Relaxed structures: Fm-3m CaSe(100) on I-42d MgGeAs2(110)

8 cells of CaSe(100) on 3 of MgGeAs2(110), with [01-1] along [1-10]; the film is strained by +0.4% and −0.8% in the plane and +0.3% along its normal. The learned potential PET-MAD placed the film on the substrate, for up to three pairs of terminations. DFT then relaxed up to 6 Å on each side of the interface, with the rest of the substrate held and the rest of the film rigid, and the same atoms of each slab alone.

The interface (66 As, 56 Ca, 33 Ge, 33 Mg and 56 Se atoms), relaxed in r2SCAN+rVV10:
244
Lattice="5.0837 6.695 0 -15.7672 6.695 0 0 0 56" pbc="T T F"
As -13.299 7.33 6.939
As -6.349 7.33 6.939
As 0.602 7.33 6.939
As -8.681 4.189 7.309
As -1.731 4.189 7.309
As -10.548 10.884 7.309
Mg -4.134 3.087 7.714
Mg -12.951 9.782 7.714
Mg -6.001 9.782 7.714
Ge -15.278 6.536 7.804
Ge -8.328 6.536 7.804
Ge -1.378 6.536 7.804
As -1.062 0.876 9.316
Mg -12.343 6.704 9.335
Mg -5.393 6.704 9.335
Mg 1.557 6.704 9.335
As -9.879 7.571 9.316
As -2.928 7.571 9.316
Ge -0.911 3.312 9.431
Ge -9.728 10.007 9.431
Ge -2.778 10.007 9.431
As -5.563 4.115 9.599
As 1.388 4.115 9.599
As -7.429 10.809 9.599
As -9.019 4.086 11.451
As -2.069 4.086 11.451
As -10.886 10.781 11.451
Ge -4.387 3.351 11.578
Mg -8.826 6.686 11.567
Mg -1.876 6.686 11.567
Mg 5.074 6.686 11.567
As -13.316 7.608 11.635
As -6.366 7.608 11.635
As 0.585 7.608 11.635
Ge -13.204 10.046 11.578
Ge -6.253 10.046 11.578
As -5.448 4.267 13.561
As 1.503 4.267 13.561
As -7.314 10.962 13.561
Mg -7.884 3.348 13.665
Mg -0.933 3.348 13.665
Ge -12.292 6.695 13.665
Ge -5.342 6.695 13.665
Ge 1.609 6.695 13.665
Mg -9.75 10.043 13.665
As -1.165 0.754 13.769
As -9.982 7.449 13.769
As -3.032 7.449 13.769
As -13.457 7.449 15.663
As -6.507 7.449 15.663
As 0.444 7.449 15.663
Ge 0 0 15.767
Mg -4.408 3.347 15.767
Mg 2.542 3.348 15.767
Ge -8.817 6.695 15.767
Ge -1.867 6.695 15.767
Mg -6.275 10.043 15.767
As -8.923 4.267 15.871
As -1.973 4.267 15.871
As -10.79 10.962 15.871
As -1.039 0.92 17.765
As -9.856 7.614 17.765
As -2.906 7.614 17.765
Ge -7.884 3.348 17.869
Ge -0.933 3.348 17.869
Mg -12.292 6.695 17.869
Mg -5.342 6.695 17.869
Mg 1.609 6.695 17.869
Ge -9.75 10.043 17.869
As -5.573 4.102 17.972
As 1.377 4.102 17.972
As -7.44 10.797 17.972
As -9.049 4.102 19.866
As -2.098 4.102 19.866
As -10.915 10.797 19.866
Mg 0 0 19.97
Ge -4.408 3.347 19.97
Ge 2.542 3.348 19.97
Mg -8.817 6.695 19.97
Mg -1.867 6.695 19.97
Ge -6.275 10.043 19.97
As -13.331 7.614 20.074
As -6.381 7.614 20.074
As 0.569 7.615 20.074
As -5.448 4.267 21.968
As 1.503 4.267 21.968
As -7.314 10.962 21.968
Mg -7.884 3.348 22.072
Mg -0.933 3.348 22.072
Ge -12.292 6.695 22.072
Ge -5.342 6.695 22.072
Ge 1.609 6.695 22.072
Mg -9.75 10.043 22.072
As -1.165 0.754 22.175
As -9.982 7.449 22.175
As -3.032 7.449 22.175
As -13.53 7.517 23.987
As -6.494 7.436 24.063
As 0.45 7.439 24.093
Mg -6.229 10.034 24.142
Mg -4.402 3.358 24.178
Ge -8.797 6.67 24.159
Ge -1.88 6.706 24.203
Ge 5.051 6.69 24.184
As -10.854 10.972 24.211
Mg 2.465 3.415 24.257
As -8.871 4.237 24.298
As -1.945 4.266 24.306
Mg -12.308 6.726 26.07
As -9.893 7.6 26.09
Ge -9.781 10.004 26.148
As -0.993 0.882 26.243
Ge -0.852 3.318 26.281
Mg 1.622 6.698 26.308
Mg -5.404 6.762 26.325
As -2.927 7.594 26.252
As -7.517 10.852 26.285
As -5.579 4.146 26.437
Ge -2.823 10.047 26.367
As 1.439 4.105 26.608
Ge -4.129 2.924 27.871
Ge -6.206 9.73 27.893
Mg -1.643 6.439 28.245
As -10.76 10.671 28.241
As -9.173 4.158 28.29
Ge -12.969 9.666 28.348
As -1.959 3.829 28.396
Mg -15.5 6.614 28.409
As -13.009 7.323 28.391
Mg -9.093 6.914 28.475
As -6.497 7.521 28.516
As 0.665 7.477 28.629
Se 2.463 3.473 30.87
Se -0.077 0.043 31.088
Se -9.81 7.446 31.061
Ca -10.178 10.409 31.142
Ca -0.518 2.99 31.187
Ca 2.058 6.438 31.201
Ca -12.78 7.048 31.21
Se -7.297 10.845 31.173
Ca -9.423 4.447 31.296
Se -6.568 4.981 31.316
Se -0.85 5.879 31.28
Ca -6.832 7.916 31.348
Se -3.935 8.291 31.381
Ca -1.091 8.816 31.362
Se -3.316 2.595 31.511
Ca -3.736 5.434 31.455
Se -10.299 10.442 34.118
Se -0.317 2.916 34.18
Se -9.525 4.6 34.237
Ca -6.592 4.998 34.237
Ca -0.756 5.853 34.229
Se 2.186 6.238 34.179
Ca -15.761 6.692 34.155
Se -12.823 7.127 34.157
Ca -9.873 7.502 34.169
Ca -13.208 10.042 34.223
Ca -7.344 10.862 34.169
Ca -3.278 2.505 34.305
Se -3.668 5.432 34.319
Se -6.98 7.945 34.258
Ca -4.024 8.355 34.258
Se -1.109 8.768 34.288
Se -3.281 2.499 37.179
Ca -0.357 2.918 37.179
Ca -9.512 4.591 37.179
Se -6.588 5.01 37.179
Ca -3.664 5.428 37.179
Se -0.739 5.847 37.179
Ca 2.185 6.265 37.179
Se -15.742 6.684 37.179
Ca -12.818 7.102 37.179
Se -9.894 7.521 37.179
Ca -6.97 7.939 37.179
Se -4.046 8.357 37.179
Ca -1.122 8.776 37.179
Se -13.2 10.031 37.179
Ca -10.276 10.45 37.179
Se -7.352 10.868 37.179
Ca -3.281 2.499 40.148
Se -0.357 2.918 40.148
Se -9.512 4.591 40.148
Ca -6.588 5.01 40.148
Se -3.664 5.428 40.148
Ca -0.739 5.847 40.148
Se 2.185 6.265 40.148
Ca -15.742 6.684 40.148
Se -12.818 7.102 40.148
Ca -9.894 7.521 40.148
Se -6.97 7.939 40.148
Ca -4.046 8.357 40.148
Se -1.122 8.776 40.148
Ca -13.2 10.031 40.148
Se -10.276 10.45 40.148
Ca -7.352 10.868 40.148
Se -3.281 2.499 43.117
Ca -0.357 2.918 43.117
Ca -9.512 4.591 43.117
Se -6.588 5.01 43.117
Ca -3.664 5.428 43.117
Se -0.739 5.847 43.117
Ca 2.185 6.265 43.117
Se -15.742 6.684 43.117
Ca -12.818 7.102 43.117
Se -9.894 7.521 43.117
Ca -6.97 7.939 43.117
Se -4.046 8.357 43.117
Ca -1.122 8.776 43.117
Se -13.2 10.031 43.117
Ca -10.276 10.45 43.117
Se -7.352 10.868 43.117
Ca -3.28 2.502 46.097
Se -0.358 2.92 46.056
Se -9.513 4.594 46.056
Ca -6.586 5.012 46.097
Se -3.664 5.431 46.056
Ca -0.738 5.849 46.097
Se 2.184 6.268 46.056
Ca -15.741 6.686 46.097
Se -12.819 7.104 46.056
Ca -9.893 7.523 46.097
Se -6.971 7.941 46.056
Ca -4.045 8.36 46.097
Se -1.123 8.778 46.056
Ca -13.199 10.033 46.097
Se -10.277 10.452 46.056
Ca -7.351 10.87 46.097
Ca -0.357 2.921 48.951
Ca -9.511 4.594 48.951
Ca -3.663 5.431 48.951
Ca 2.185 6.268 48.951
Ca -12.818 7.105 48.951
Ca -6.969 7.942 48.951
Ca -1.121 8.779 48.951
Ca -10.276 10.453 48.951
Se -3.281 2.503 49.065
Se -6.588 5.014 49.065
Se -0.739 5.851 49.065
Se -15.742 6.688 49.065
Se -9.894 7.524 49.065
Se -4.046 8.361 49.065
Se -13.2 10.035 49.065
Se -7.352 10.872 49.065

The strained slab of Fm-3m CaSe(100) alone (56 Ca and 56 Se atoms), relaxed in r2SCAN+rVV10:
112
Lattice="5.0837 6.695 0 -15.7672 6.695 0 0 0 32" pbc="T T F"
Se -3.291 2.5 7.084
Se -6.596 5.01 7.084
Se -0.749 5.847 7.084
Se -9.904 7.52 7.083
Se -4.055 8.357 7.084
Se -13.211 10.031 7.083
Se -7.362 10.868 7.082
Se -10.669 13.379 7.083
Ca -0.366 2.917 7.197
Ca -9.521 4.59 7.198
Ca -3.672 5.427 7.197
Ca 2.175 6.264 7.198
Ca -12.827 7.101 7.198
Ca -6.978 7.938 7.198
Ca -1.131 8.775 7.199
Ca -10.285 10.449 7.198
Ca -3.29 2.497 10.051
Se -0.367 2.916 10.091
Se -9.522 4.59 10.092
Ca -6.596 5.008 10.051
Se -3.673 5.427 10.091
Ca -0.748 5.844 10.051
Se 2.176 6.264 10.092
Se -12.828 7.101 10.092
Ca -9.903 7.518 10.05
Se -6.98 7.938 10.092
Ca -4.055 8.355 10.051
Se -1.132 8.775 10.092
Ca -13.208 10.029 10.051
Se -10.285 10.448 10.092
Ca -7.361 10.866 10.05
Ca -10.667 13.376 10.05
Se -3.29 2.496 13.031
Ca -0.366 2.914 13.031
Ca -9.52 4.588 13.031
Se -6.596 5.006 13.031
Ca -3.672 5.425 13.031
Se -0.748 5.843 13.031
Ca 2.176 6.262 13.031
Ca -12.827 7.099 13.031
Se -9.902 7.517 13.031
Ca -6.978 7.936 13.031
Se -4.054 8.354 13.031
Ca -1.13 8.773 13.031
Se -13.209 10.028 13.031
Ca -10.285 10.446 13.031
Se -7.361 10.865 13.031
Se -10.667 13.375 13.031
Ca -3.29 2.496 16
Se -0.366 2.914 16
Se -9.52 4.588 16
Ca -6.596 5.006 16
Se -3.672 5.425 16
Ca -0.748 5.843 16
Se 2.176 6.262 16
Se -12.827 7.099 16
Ca -9.902 7.517 16
Se -6.978 7.936 16
Ca -4.054 8.354 16
Se -1.13 8.773 16
Ca -13.209 10.028 16
Se -10.285 10.446 16
Ca -7.361 10.865 16
Ca -10.667 13.375 16
Se -3.29 2.496 18.969
Ca -0.366 2.914 18.969
Ca -9.52 4.588 18.969
Se -6.596 5.006 18.969
Ca -3.672 5.425 18.969
Se -0.748 5.843 18.969
Ca 2.176 6.262 18.969
Ca -12.827 7.099 18.969
Se -9.902 7.517 18.969
Ca -6.978 7.936 18.969
Se -4.054 8.354 18.969
Ca -1.13 8.773 18.969
Se -13.209 10.028 18.969
Ca -10.285 10.446 18.969
Se -7.361 10.865 18.969
Se -10.667 13.375 18.969
Ca -3.289 2.498 21.95
Se -0.367 2.917 21.908
Se -9.521 4.59 21.908
Ca -6.595 5.009 21.95
Se -3.673 5.427 21.908
Ca -0.747 5.846 21.95
Se 2.175 6.264 21.908
Se -12.827 7.101 21.908
Ca -9.901 7.519 21.95
Se -6.979 7.938 21.908
Ca -4.053 8.356 21.95
Se -1.131 8.775 21.908
Ca -13.208 10.03 21.95
Se -10.286 10.449 21.908
Ca -7.359 10.867 21.95
Ca -10.666 13.377 21.95
Ca -0.365 2.917 24.804
Ca -9.52 4.591 24.804
Ca -3.672 5.428 24.804
Ca 2.177 6.265 24.804
Ca -12.826 7.102 24.804
Ca -6.978 7.939 24.804
Ca -1.13 8.775 24.804
Ca -10.284 10.449 24.804
Se -3.29 2.5 24.918
Se -6.596 5.01 24.918
Se -0.748 5.847 24.918
Se -9.903 7.521 24.918
Se -4.054 8.358 24.918
Se -13.209 10.032 24.918
Se -7.361 10.868 24.918
Se -10.667 13.379 24.918
